Relaxed structures from a DFT study of an adlayer of CHC on Si-terminated Mo5Si3(110)

They can include metastable forms and reference structures, such as a clean host or a free molecule. Learned potentials proposed many of the starting structures, and made any amorphous part.

A slab (C14H7Mo30Si24), relaxed in rev-vdW-DF2 with the first 21 atoms held:
75
Lattice="10.0396 0 0 -0.743 10.012 0 0 0 25" pbc="T T F"
Si 9.141 0.834 6
Si 7.344 2.503 6
Si 5.547 4.172 6
Si 3.75 5.84 6
Si 1.953 7.509 6
Si 0.156 9.178 6
Mo 6.842 0.161 7.01
Mo 1.4 1.508 7.01
Mo 3.248 3.498 7.01
Mo 7.846 4.845 7.01
Mo -0.346 6.835 7.01
Mo 4.251 8.183 7.01
Si 4.121 0.834 7.129
Si 0.527 4.172 7.129
Si 6.973 7.509 7.129
Mo 8.93 2.409 8.058
Mo 5.758 2.597 8.058
Mo 5.335 5.746 8.058
Mo 2.164 5.935 8.058
Mo 1.741 9.083 8.058
Mo 8.61 9.272 8.058
Si 7.464 0.833 9.41
Si 0.804 0.913 9.353
Mo 3.244 1.639 9.44
Mo 1.412 3.367 9.445
Si 3.873 4.112 9.403
Si 7.174 4.176 9.378
Mo 9.65 5.004 9.404
Si 0.26 7.51 9.397
Si 3.659 7.504 9.366
Mo 4.293 10.007 9.406
Mo 7.845 6.682 9.512
Mo 6.105 8.32 9.549
Mo 8.774 9.381 10.648
Mo 8.882 2.416 10.74
Mo 5.197 5.696 10.727
Mo 2.135 5.982 10.667
Mo 5.793 2.595 10.76
Mo 1.805 9.002 10.757
Si 4.246 0.768 11.71
Si 0.438 4.28 11.719
Mo 1.46 1.391 11.828
Mo 7.825 4.878 11.792
Mo 7.041 0.066 11.925
Mo 3.132 3.566 11.88
Mo -0.339 6.963 11.933
Si 6.944 7.392 11.894
Mo 4.199 8.164 11.856
C 8.076 8.693 12.643
C 6.24 5.851 12.721
Si 7.299 2.542 12.834
Si 1.985 7.349 12.79
Si 3.763 5.743 12.922
Si 0.303 9.232 12.922
C 3.289 1.622 13.016
C 1.298 3.307 13.016
Si 9.324 1.375 13.165
Si 5.243 3.552 13.337
C 8.826 5.523 13.449
C 5.138 9.375 13.423
C 7.864 9.72 13.638
C 0.766 2.317 13.854
C 3.77 2.573 13.926
C 5.412 5.394 13.87
C 4.352 8.561 14.039
C 9.542 6.321 14.133
H 7.432 9.483 14.618
H 1.292 1.931 14.734
C 0.606 9.224 14.738
H 3.185 2.898 14.795
H 5.678 5.69 14.896
H 3.912 8.257 14.979
H -0.103 6.706 15.062
C 0.831 9.281 15.937
H 1.031 9.334 16.989

A slab (C14H7Mo30Si24), relaxed in rev-vdW-DF2 with the first 21 atoms held:
75
Lattice="10.0396 0 0 -0.743 10.012 0 0 0 25" pbc="T T F"
Si 9.141 0.834 6
Si 7.344 2.503 6
Si 5.547 4.172 6
Si 3.75 5.84 6
Si 1.953 7.509 6
Si 0.156 9.178 6
Mo 6.842 0.161 7.01
Mo 1.4 1.508 7.01
Mo 3.248 3.498 7.01
Mo 7.846 4.845 7.01
Mo -0.346 6.835 7.01
Mo 4.251 8.183 7.01
Si 4.121 0.834 7.129
Si 0.527 4.172 7.129
Si 6.973 7.509 7.129
Mo 8.93 2.409 8.058
Mo 5.758 2.597 8.058
Mo 5.335 5.746 8.058
Mo 2.164 5.935 8.058
Mo 1.741 9.083 8.058
Mo 8.61 9.272 8.058
Si 3.85 4.174 9.343
Mo 5.04 0.011 9.395
Si 0.738 0.811 9.42
Si 7.483 0.847 9.388
Mo 3.223 1.63 9.415
Si 7.221 4.143 9.37
Mo -0.369 4.99 9.443
Si 0.28 7.506 9.391
Si 3.6 7.527 9.382
Mo 1.406 3.326 9.467
Mo 7.861 6.681 9.465
Mo 6.082 8.331 9.491
Mo 5.305 5.774 10.677
Mo 5.73 2.645 10.758
Mo 2.15 5.948 10.789
Mo 1.757 9.051 10.774
Mo 8.58 9.229 10.846
Mo 8.9 2.345 10.857
Si 4.16 0.81 11.749
Mo 3.351 3.56 11.735
Mo 1.56 1.47 11.788
Si 0.557 4.271 11.78
Mo 7.821 4.847 11.756
Si 6.927 7.516 11.835
Mo 6.749 0.186 11.854
Mo -0.284 6.889 11.874
Mo 4.121 8.187 11.864
C 6.302 5.95 12.694
Si 7.237 2.524 12.814
Si 3.941 5.779 12.792
C -0.153 2.143 12.918
Si 1.984 7.324 12.936
Si 0.206 9.192 12.88
Si 8.911 0.631 12.997
C 3.191 1.784 13.066
C 0.704 3.163 13.276
Si 5.323 3.624 13.375
C 8.775 5.605 13.385
C 5.151 9.311 13.457
C 3.74 2.778 13.89
C 5.492 5.47 13.854
C 9.359 6.545 14.032
C 4.403 8.469 14.072
H 1.138 3.316 14.268
H 3.152 3.232 14.701
C 2.127 6.635 14.65
C 0.312 9.462 14.687
H 5.689 5.818 14.877
H -0.418 7.008 14.974
H 4.045 8.058 15.006
C 2.228 6.189 15.784
C 0.421 9.664 15.886
H 2.306 5.785 16.774
H 0.518 9.848 16.937

A slab (C14H7Mo30Si24), relaxed in rev-vdW-DF2 with the first 21 atoms held:
75
Lattice="10.0396 0 0 -0.743 10.012 0 0 0 25" pbc="T T F"
Si 9.141 0.834 6
Si 7.344 2.503 6
Si 5.547 4.172 6
Si 3.75 5.84 6
Si 1.953 7.509 6
Si 0.156 9.178 6
Mo 6.842 0.161 7.01
Mo 1.4 1.508 7.01
Mo 3.248 3.498 7.01
Mo 7.846 4.845 7.01
Mo -0.346 6.835 7.01
Mo 4.251 8.183 7.01
Si 4.121 0.834 7.129
Si 0.527 4.172 7.129
Si 6.973 7.509 7.129
Mo 8.93 2.409 8.058
Mo 5.758 2.597 8.058
Mo 5.335 5.746 8.058
Mo 2.164 5.935 8.058
Mo 1.741 9.083 8.058
Mo 8.61 9.272 8.058
Si 3.886 4.165 9.345
Mo 5.043 0.004 9.39
Si 0.708 0.814 9.402
Si 7.496 0.836 9.396
Mo 3.233 1.629 9.423
Mo 1.41 3.312 9.408
Si 7.206 4.153 9.376
Mo -0.353 4.97 9.449
Si 0.278 7.488 9.385
Si 3.642 7.521 9.35
Mo 7.87 6.666 9.482
Mo 6.123 8.322 9.527
Mo 5.343 5.753 10.747
Mo 2.213 6.005 10.719
Mo 1.719 9.065 10.744
Mo 5.734 2.644 10.781
Mo 8.869 2.395 10.884
Mo 8.586 9.167 10.892
Mo 3.263 3.56 11.697
Si 0.695 4.266 11.714
Mo 4.178 8.31 11.733
Si 4.121 0.845 11.77
Mo 1.455 1.375 11.792
Mo 7.87 4.839 11.766
Mo 6.781 0.298 11.854
Mo -0.245 6.828 11.885
Si 6.871 7.498 11.994
C 0.076 2.879 12.688
C 6.279 5.707 12.678
Si 3.857 5.861 12.822
Si 2.054 7.467 12.821
Si 9.015 0.691 12.897
Si 0.229 9.13 12.917
C 3.048 1.832 13.03
Si 7.22 2.556 12.976
C 5.769 8.409 13.17
Si 5.13 3.61 13.34
C 8.893 5.501 13.4
C 5.154 9.512 13.611
C 0.164 1.914 13.674
C 5.423 5.429 13.847
C 3.555 2.803 13.905
C -0.387 6.306 14.05
H 4.698 9.827 14.55
H 0.635 1.96 14.657
H 2.917 3.251 14.682
C 0.148 9.238 14.748
C 7.553 2.677 14.78
H 5.719 5.702 14.869
H -0.012 6.673 14.995
C 7.645 2.786 15.993
C 0.115 9.322 15.965
H 0.09 9.397 17.034
H 7.742 2.882 17.055

A slab (C16H8Mo30Si24), relaxed in rev-vdW-DF2 with the first 21 atoms held:
78
Lattice="10.0396 0 0 -0.743 10.012 0 0 0 25" pbc="T T F"
Si 9.141 0.834 6
Si 7.344 2.503 6
Si 5.547 4.172 6
Si 3.75 5.84 6
Si 1.953 7.509 6
Si 0.156 9.178 6
Mo 6.842 0.161 7.01
Mo 1.4 1.508 7.01
Mo 3.248 3.498 7.01
Mo 7.846 4.845 7.01
Mo -0.346 6.835 7.01
Mo 4.251 8.183 7.01
Si 4.121 0.834 7.129
Si 0.527 4.172 7.129
Si 6.973 7.509 7.129
Mo 8.93 2.409 8.058
Mo 5.758 2.597 8.058
Mo 5.335 5.746 8.058
Mo 2.164 5.935 8.058
Mo 1.741 9.083 8.058
Mo 8.61 9.272 8.058
Si 3.88 4.133 9.342
Si 0.266 7.525 9.336
Mo 5.05 0.018 9.396
Si 0.727 0.841 9.439
Si 7.506 0.868 9.399
Mo 3.214 1.624 9.447
Si 7.18 4.176 9.412
Mo 9.662 4.988 9.44
Si 3.627 7.511 9.376
Mo 1.399 3.339 9.487
Mo 7.864 6.687 9.458
Mo 6.082 8.334 9.473
Mo 5.266 5.756 10.671
Mo 1.787 9.005 10.689
Mo 8.926 2.503 10.842
Mo 5.755 2.603 10.822
Mo 2.128 5.926 10.782
Mo 8.607 9.263 10.81
Mo 3.278 3.533 11.703
Mo 6.861 0.139 11.833
Si 4.148 0.804 11.754
Mo 7.816 4.917 11.817
Mo -0.282 6.85 11.761
Si 6.965 7.503 11.826
Mo 1.444 1.396 11.884
Si 0.559 4.269 11.86
Mo 4.149 8.19 11.87
C 6.207 5.974 12.671
Si 3.85 5.753 12.778
Si 0.28 9.117 12.761
C 9.691 2.068 12.94
Si 7.4 2.465 12.9
Si 1.954 7.388 12.941
C 3.153 1.761 13.061
Si 8.991 0.376 13.197
C 0.583 3.055 13.303
Si 5.256 3.618 13.269
C 9.128 5.867 13.396
C 5.194 9.34 13.44
C 5.406 5.452 13.827
C 3.706 2.776 13.863
C 8.431 5.041 14.065
C 4.388 8.549 14.057
H 1.029 3.168 14.297
C 7.348 2.352 14.734
H 3.115 3.243 14.666
C 1.924 6.84 14.698
C 8.466 9.546 14.817
H 5.602 5.771 14.859
H 8.078 4.604 14.987
H 3.991 8.19 14.997
C 7.251 2.248 15.947
C 1.881 6.493 15.868
C 8.529 8.925 15.866
H 8.612 8.372 16.779
H 1.828 6.173 16.889
H 7.161 2.113 17.006

A slab (C16H8Mo30Si24), relaxed in rev-vdW-DF2 with the first 21 atoms held:
78
Lattice="10.0396 0 0 -0.743 10.012 0 0 0 25" pbc="T T F"
Si 9.141 0.834 6
Si 7.344 2.503 6
Si 5.547 4.172 6
Si 3.75 5.84 6
Si 1.953 7.509 6
Si 0.156 9.178 6
Mo 6.842 0.161 7.01
Mo 1.4 1.508 7.01
Mo 3.248 3.498 7.01
Mo 7.846 4.845 7.01
Mo -0.346 6.835 7.01
Mo 4.251 8.183 7.01
Si 4.121 0.834 7.129
Si 0.527 4.172 7.129
Si 6.973 7.509 7.129
Mo 8.93 2.409 8.058
Mo 5.758 2.597 8.058
Mo 5.335 5.746 8.058
Mo 2.164 5.935 8.058
Mo 1.741 9.083 8.058
Mo 8.61 9.272 8.058
Si 7.463 0.829 9.402
Si 0.817 0.9 9.352
Mo 3.251 1.641 9.439
Mo 1.401 3.364 9.449
Si 3.854 4.122 9.398
Si 7.193 4.171 9.36
Mo 9.663 5.009 9.407
Si 0.274 7.509 9.404
Si 3.652 7.484 9.382
Mo 4.288 10.006 9.405
Mo 7.852 6.691 9.504
Mo 6.1 8.318 9.54
Mo 8.889 2.416 10.732
Mo 5.802 2.591 10.742
Mo 5.242 5.661 10.682
Mo 2.129 5.967 10.739
Mo 8.767 9.391 10.654
Mo 1.801 9.022 10.755
Si 4.248 0.757 11.717
Si 0.446 4.303 11.739
Mo 1.455 1.402 11.822
Mo 7.833 4.859 11.766
Mo 7.017 0.062 11.903
Mo 3.159 3.555 11.876
Mo -0.366 6.999 11.927
Si 6.905 7.378 11.883
Mo 4.145 8.116 11.888
C 8.014 8.69 12.626
C 6.26 5.811 12.718
Si 7.306 2.531 12.819
Si 3.905 5.725 12.853
Si 1.956 7.302 12.903
Si 0.315 9.242 12.919
C 3.284 1.615 13.013
C 1.293 3.309 13.02
Si 9.321 1.362 13.163
Si 5.258 3.511 13.365
C 8.799 5.538 13.42
C 5.093 9.389 13.383
C 7.826 9.714 13.621
C 0.765 2.313 13.851
C 3.76 2.565 13.929
C 5.458 5.35 13.883
C 4.331 8.55 14.011
C 9.405 6.423 14.106
C 2.179 6.545 14.585
H 7.39 9.485 14.602
H 1.291 1.917 14.725
C 0.549 9.309 14.74
H 3.166 2.903 14.787
H 5.702 5.674 14.904
H -0.334 6.866 15.044
H 3.961 8.228 14.979
C 2.32 6.067 15.703
C 0.719 9.419 15.943
H 2.448 5.616 16.667
H 0.877 9.505 17

A slab (C16H8Mo30Si24), relaxed in rev-vdW-DF2 with the first 21 atoms held:
78
Lattice="10.0396 0 0 -0.743 10.012 0 0 0 25" pbc="T T F"
Si 9.141 0.834 6
Si 7.344 2.503 6
Si 5.547 4.172 6
Si 3.75 5.84 6
Si 1.953 7.509 6
Si 0.156 9.178 6
Mo 6.842 0.161 7.01
Mo 1.4 1.508 7.01
Mo 3.248 3.498 7.01
Mo 7.846 4.845 7.01
Mo -0.346 6.835 7.01
Mo 4.251 8.183 7.01
Si 4.121 0.834 7.129
Si 0.527 4.172 7.129
Si 6.973 7.509 7.129
Mo 8.93 2.409 8.058
Mo 5.758 2.597 8.058
Mo 5.335 5.746 8.058
Mo 2.164 5.935 8.058
Mo 1.741 9.083 8.058
Mo 8.61 9.272 8.058
Mo 5.045 0.014 9.394
Si 0.731 0.816 9.414
Si 7.498 0.847 9.393
Mo 3.221 1.63 9.426
Si 7.214 4.138 9.352
Si 3.853 4.155 9.353
Mo -0.371 4.993 9.429
Si 0.272 7.51 9.385
Si 3.597 7.534 9.379
Mo 1.393 3.324 9.461
Mo 7.856 6.672 9.456
Mo 6.082 8.33 9.485
Mo 5.278 5.776 10.667
Mo 5.735 2.643 10.772
Mo 2.138 5.944 10.78
Mo 1.769 9.039 10.768
Mo 8.598 9.223 10.823
Mo 8.881 2.374 10.902
Si 4.172 0.807 11.746
Mo 3.292 3.567 11.736
Mo 7.816 4.875 11.709
Mo 1.549 1.453 11.779
Si 0.526 4.277 11.787
Si 6.929 7.527 11.824
Mo 6.786 0.185 11.863
Mo -0.286 6.882 11.864
Mo 4.125 8.19 11.873
C 6.287 5.967 12.672
Si 3.916 5.779 12.793
C -0.157 2.139 12.908
Si 7.287 2.502 12.915
Si 1.979 7.314 12.933
Si 0.236 9.171 12.878
Si 8.976 0.574 12.97
C 3.189 1.766 13.056
C 0.713 3.155 13.271
Si 5.251 3.646 13.287
C 8.748 5.594 13.366
C 5.152 9.331 13.456
C 5.485 5.468 13.827
C 3.728 2.762 13.885
C 9.344 6.514 14.028
C 4.389 8.497 14.068
H 1.151 3.288 14.264
C 2.13 6.616 14.643
C 7.61 2.695 14.712
H 3.137 3.203 14.701
C 0.323 9.444 14.686
H 5.702 5.769 14.861
H -0.42 6.964 14.971
H 4.031 8.092 15.005
C 2.226 6.166 15.776
C 7.733 2.852 15.916
C 0.409 9.652 15.886
H 2.303 5.757 16.764
H 0.491 9.845 16.936
H 7.852 2.983 16.972

A slab (C16H8Mo30Si24), relaxed in rev-vdW-DF2 with the first 21 atoms held:
78
Lattice="10.0396 0 0 -0.743 10.012 0 0 0 25" pbc="T T F"
Si 9.141 0.834 6
Si 7.344 2.503 6
Si 5.547 4.172 6
Si 3.75 5.84 6
Si 1.953 7.509 6
Si 0.156 9.178 6
Mo 6.842 0.161 7.01
Mo 1.4 1.508 7.01
Mo 3.248 3.498 7.01
Mo 7.846 4.845 7.01
Mo -0.346 6.835 7.01
Mo 4.251 8.183 7.01
Si 4.121 0.834 7.129
Si 0.527 4.172 7.129
Si 6.973 7.509 7.129
Mo 8.93 2.409 8.058
Mo 5.758 2.597 8.058
Mo 5.335 5.746 8.058
Mo 2.164 5.935 8.058
Mo 1.741 9.083 8.058
Mo 8.61 9.272 8.058
Si 0.823 0.876 9.324
Si 3.843 4.15 9.325
Si 7.476 0.838 9.415
Mo 3.258 1.639 9.42
Mo 1.401 3.345 9.397
Si 7.208 4.149 9.384
Si 0.297 7.504 9.42
Si 3.641 7.464 9.395
Mo 4.291 10.009 9.439
Mo -0.358 4.996 9.463
Mo 7.862 6.687 9.49
Mo 6.095 8.311 9.518
Mo 5.261 5.623 10.667
Mo 8.753 9.397 10.656
Mo 8.904 2.411 10.835
Mo 5.767 2.551 10.761
Mo 2.113 5.91 10.79
Mo 1.828 9.065 10.774
Mo 1.339 1.487 11.748
Mo 3.242 3.534 11.707
Si 0.608 4.087 11.749
Si 4.093 0.863 11.784
Mo 7.882 4.819 11.798
Si 6.859 7.323 11.848
Mo 7.013 0.085 11.929
Mo -0.406 7.078 11.925
Mo 4.136 8.15 11.874
C 7.933 8.641 12.586
C 6.282 5.733 12.713
Si 7.217 2.527 12.828
Si 3.931 5.763 12.788
Si 1.929 7.301 12.892
Si 0.381 9.318 12.915
C 3.013 1.768 13.054
Si 9.368 1.236 13.282
Si 5.184 3.491 13.417
C 8.861 5.558 13.406
C 5.069 9.411 13.388
C 7.79 9.607 13.624
C 3.533 2.761 13.898
C 5.427 5.336 13.863
C 4.312 8.559 14.003
C 9.438 6.483 14.075
C 2.171 6.553 14.573
H 7.369 9.35 14.605
H 2.897 3.24 14.657
C 0.673 9.367 14.722
C 9.408 2.204 14.846
H 5.658 5.673 14.884
H -0.326 6.925 15.023
H 3.952 8.222 14.969
C 2.362 6.045 15.67
C 9.535 2.901 15.838
C 0.849 9.479 15.924
H 2.538 5.574 16.616
H 9.626 3.525 16.704
H 1.012 9.595 16.976

A slab (C18H9Mo30Si24), relaxed in rev-vdW-DF2 with the first 21 atoms held:
81
Lattice="10.0396 0 0 -0.743 10.012 0 0 0 25" pbc="T T F"
Si 9.141 0.834 6
Si 7.344 2.503 6
Si 5.547 4.172 6
Si 3.75 5.84 6
Si 1.953 7.509 6
Si 0.156 9.178 6
Mo 6.842 0.161 7.01
Mo 1.4 1.508 7.01
Mo 3.248 3.498 7.01
Mo 7.846 4.845 7.01
Mo -0.346 6.835 7.01
Mo 4.251 8.183 7.01
Si 4.121 0.834 7.129
Si 0.527 4.172 7.129
Si 6.973 7.509 7.129
Mo 8.93 2.409 8.058
Mo 5.758 2.597 8.058
Mo 5.335 5.746 8.058
Mo 2.164 5.935 8.058
Mo 1.741 9.083 8.058
Mo 8.61 9.272 8.058
Mo 5.052 0.024 9.408
Si 0.729 0.836 9.401
Si 7.515 0.848 9.428
Mo 3.21 1.617 9.423
Si 3.824 4.119 9.366
Si 7.226 4.15 9.357
Mo -0.371 5.014 9.385
Si 0.265 7.519 9.39
Si 3.665 7.516 9.361
Mo 1.377 3.321 9.454
Mo 7.849 6.687 9.506
Mo 6.108 8.342 9.515
Mo 5.742 2.631 10.722
Mo 5.235 5.654 10.663
Mo 2.183 5.98 10.704
Mo 1.824 9.01 10.721
Mo 8.909 2.424 10.902
Mo 8.732 9.271 10.89
Si 4.249 0.778 11.744
Si 0.518 4.393 11.709
Mo 7.847 4.85 11.733
Mo 1.571 1.407 11.794
Mo 3.209 3.543 11.791
Si 6.787 7.291 11.822
Mo 6.857 0.212 11.89
Mo -0.275 6.897 11.89
Mo 4.099 8.105 11.887
C 6.26 5.685 12.693
C 7.537 8.652 12.69
Si 3.921 5.717 12.831
C 0.021 2.342 12.879
Si 7.288 2.563 12.912
Si 1.985 7.236 12.931
Si 0.436 9.15 12.869
Si 9.259 0.773 12.957
C 3.232 1.655 13.038
C 0.991 3.318 13.142
Si 5.193 3.533 13.321
C 4.813 9.603 13.279
C 8.797 5.555 13.391
C 7.457 9.548 13.76
C 3.724 2.617 13.926
C 5.451 5.337 13.875
C 4.141 8.693 13.939
H 1.38 3.515 14.142
C 9.39 6.468 14.06
C 2.185 6.5 14.625
C 7.685 2.574 14.707
C 0.483 9.389 14.682
H 6.976 9.419 14.732
H 3.122 2.986 14.767
H 5.741 5.635 14.892
H 3.788 8.443 14.936
H -0.367 6.922 14.999
C 2.293 6.067 15.766
C 7.854 2.604 15.916
C 0.564 9.59 15.884
H 2.398 5.665 16.754
H 0.642 9.772 16.937
H 8.012 2.637 16.974

A slab (C18H9Mo30Si24), relaxed in rev-vdW-DF2 with the first 21 atoms held:
81
Lattice="10.0396 0 0 -0.743 10.012 0 0 0 25" pbc="T T F"
Si 9.141 0.834 6
Si 7.344 2.503 6
Si 5.547 4.172 6
Si 3.75 5.84 6
Si 1.953 7.509 6
Si 0.156 9.178 6
Mo 6.842 0.161 7.01
Mo 1.4 1.508 7.01
Mo 3.248 3.498 7.01
Mo 7.846 4.845 7.01
Mo -0.346 6.835 7.01
Mo 4.251 8.183 7.01
Si 4.121 0.834 7.129
Si 0.527 4.172 7.129
Si 6.973 7.509 7.129
Mo 8.93 2.409 8.058
Mo 5.758 2.597 8.058
Mo 5.335 5.746 8.058
Mo 2.164 5.935 8.058
Mo 1.741 9.083 8.058
Mo 8.61 9.272 8.058
Si 3.872 4.145 9.332
Si 3.609 7.502 9.342
Mo 5.046 0.018 9.384
Si 0.717 0.804 9.427
Si 7.511 0.844 9.44
Mo 3.226 1.639 9.419
Si 7.204 4.153 9.358
Mo -0.356 5.003 9.447
Si 0.259 7.534 9.394
Mo 1.396 3.331 9.477
Mo 7.872 6.692 9.473
Mo 6.091 8.342 9.47
Mo 5.302 5.733 10.652
Mo 1.762 9.062 10.739
Mo 5.776 2.612 10.808
Mo 2.137 5.921 10.791
Mo 8.917 2.452 10.869
Mo 8.563 9.239 10.912
Si 4.117 0.827 11.734
Mo 3.323 3.615 11.696
Mo 7.866 4.913 11.712
Mo 1.501 1.495 11.776
Si 6.88 7.542 11.827
Mo 4.136 8.225 11.75
Mo 6.8 0.207 11.93
Si 0.569 4.227 11.856
Mo -0.213 6.9 11.896
C 6.34 5.946 12.67
Si 3.981 5.846 12.782
C 9.734 2.008 12.949
Si 7.404 2.505 12.895
Si 2.061 7.359 12.929
Si 0.359 9.195 12.879
C 3.147 1.839 13.022
Si 8.937 0.37 13.256
C 0.585 3.016 13.315
Si 5.279 3.64 13.265
C 8.81 5.618 13.365
C 4.794 9.127 13.442
C 5.525 5.46 13.815
C 3.712 2.819 13.852
C 9.462 6.502 14.033
C 6.159 0.008 14.113
H 1.04 3.127 14.306
C 2.326 6.656 14.622
C 1.012 9.493 14.565
C 7.605 2.803 14.696
H 3.123 3.294 14.652
H 5.739 5.766 14.848
C 8.149 9.623 14.929
H 6.383 0.515 15.039
H -0.25 6.892 14.987
C 1.555 9.773 15.621
C 2.477 6.194 15.746
C 7.668 3.006 15.898
C 7.991 9.059 15.998
H 2.044 10.009 16.545
H 2.633 5.787 16.724
H 7.875 8.568 16.943
H 7.745 3.192 16.95

A slab (C18H9Mo30Si24), relaxed in rev-vdW-DF2 with the first 21 atoms held:
81
Lattice="10.0396 0 0 -0.743 10.012 0 0 0 25" pbc="T T F"
Si 9.141 0.834 6
Si 7.344 2.503 6
Si 5.547 4.172 6
Si 3.75 5.84 6
Si 1.953 7.509 6
Si 0.156 9.178 6
Mo 6.842 0.161 7.01
Mo 1.4 1.508 7.01
Mo 3.248 3.498 7.01
Mo 7.846 4.845 7.01
Mo -0.346 6.835 7.01
Mo 4.251 8.183 7.01
Si 4.121 0.834 7.129
Si 0.527 4.172 7.129
Si 6.973 7.509 7.129
Mo 8.93 2.409 8.058
Mo 5.758 2.597 8.058
Mo 5.335 5.746 8.058
Mo 2.164 5.935 8.058
Mo 1.741 9.083 8.058
Mo 8.61 9.272 8.058
Si 3.872 4.145 9.332
Si 3.609 7.501 9.342
Mo 5.046 0.018 9.384
Si 0.716 0.802 9.427
Si 7.51 0.843 9.44
Mo 3.226 1.639 9.418
Si 7.204 4.153 9.358
Mo -0.356 5.002 9.448
Si 0.26 7.534 9.395
Mo 1.396 3.331 9.477
Mo 7.872 6.692 9.474
Mo 6.091 8.342 9.47
Mo 5.302 5.733 10.653
Mo 1.76 9.062 10.741
Mo 5.776 2.612 10.809
Mo 2.135 5.92 10.794
Mo 8.916 2.45 10.869
Mo 8.561 9.237 10.916
Si 4.114 0.829 11.732
Mo 3.324 3.615 11.696
Mo 7.866 4.911 11.713
Mo 4.133 8.226 11.749
Mo 1.499 1.496 11.774
Si 6.878 7.54 11.828
Mo 6.795 0.209 11.929
Si 0.568 4.223 11.858
Mo -0.216 6.898 11.896
C 6.34 5.944 12.672
Si 3.981 5.847 12.781
C 9.73 2.002 12.95
Si 7.405 2.505 12.897
Si 2.058 7.361 12.929
Si 0.353 9.196 12.877
C 3.145 1.84 13.021
Si 8.928 0.366 13.259
C 0.581 3.011 13.317
Si 5.278 3.638 13.267
C 8.809 5.617 13.367
C 4.791 9.128 13.44
C 5.524 5.458 13.816
C 3.71 2.819 13.852
C 9.462 6.501 14.033
C 6.153 0.011 14.111
H 1.036 3.12 14.308
C 2.326 6.678 14.629
C 0.994 9.507 14.565
C 7.606 2.802 14.697
H 3.12 3.293 14.652
H 5.737 5.764 14.85
C 8.135 9.617 14.931
H 6.372 0.521 15.037
H -0.248 6.89 14.987
C 1.526 9.798 15.624
C 2.482 6.228 15.756
C 7.67 3.003 15.9
C 7.978 9.058 16.003
H 2.742 0.029 16.554
H 2.644 5.833 16.739
H 7.747 3.188 16.952
H 7.864 8.571 16.95

A slab (C18H9Mo30Si24), relaxed in rev-vdW-DF2 with the first 21 atoms held:
81
Lattice="10.0396 0 0 -0.743 10.012 0 0 0 25" pbc="T T F"
Si 9.141 0.834 6
Si 7.344 2.503 6
Si 5.547 4.172 6
Si 3.75 5.84 6
Si 1.953 7.509 6
Si 0.156 9.178 6
Mo 6.842 0.161 7.01
Mo 1.4 1.508 7.01
Mo 3.248 3.498 7.01
Mo 7.846 4.845 7.01
Mo -0.346 6.835 7.01
Mo 4.251 8.183 7.01
Si 4.121 0.834 7.129
Si 0.527 4.172 7.129
Si 6.973 7.509 7.129
Mo 8.93 2.409 8.058
Mo 5.758 2.597 8.058
Mo 5.335 5.746 8.058
Mo 2.164 5.935 8.058
Mo 1.741 9.083 8.058
Mo 8.61 9.272 8.058
Si 0.865 0.89 9.288
Si 7.414 0.844 9.385
Mo 3.271 1.687 9.421
Mo 1.419 3.361 9.403
Si 3.858 4.166 9.389
Si 7.15 4.198 9.422
Si 0.257 7.496 9.41
Si 3.605 7.461 9.384
Mo -0.368 4.984 9.538
Mo 7.852 6.711 9.492
Mo 6.075 8.326 9.473
Mo 4.249 10.01 9.474
Mo 8.683 9.514 10.557
Mo 8.919 2.407 10.703
Mo 1.667 9.095 10.732
Mo 5.722 2.579 10.81
Mo 5.188 5.697 10.781
Mo 2.067 5.886 10.776
Mo 4.156 8.264 11.748
Si 4.007 0.885 11.829
Mo 1.403 1.469 11.775
Si 0.596 4.011 11.838
Mo 7.886 4.753 11.844
Si 6.923 7.528 11.807
Mo 6.927 0.015 11.879
Mo 3.322 3.562 11.94
Mo -0.455 7.255 11.983
C 6.239 6.06 12.646
C 8.031 8.87 12.604
Si 7.378 2.391 12.665
Si 1.939 7.476 12.688
Si 9.283 0.848 12.904
Si 3.758 5.883 12.866
C 9.402 5.731 13.147
C 4.163 9.971 13.108
Si 0.641 9.479 13.293
C 2.078 2.446 13.424
Si 5.406 3.606 13.396
C 9.636 4.429 13.412
C 5.215 9.34 13.626
C 6.424 5.152 13.686
C 9.029 8.664 13.656
C 2.749 3.271 14.13
H 9.546 3.817 14.312
H 6.969 5.378 14.613
H 8.767 8.248 14.636
H 5.473 8.935 14.606
C 9.12 1.269 14.691
C 3.846 6.13 14.682
C 1.572 9.455 14.871
C 5.52 2.636 14.958
H 2.99 3.712 15.087
C 9.061 1.593 15.867
C 3.832 6.316 15.888
C 2.158 9.499 15.939
C 5.612 2.063 16.031
H 9.006 1.885 16.896
H 3.821 6.478 16.947
H 2.679 9.546 16.873
H 5.697 1.548 16.965
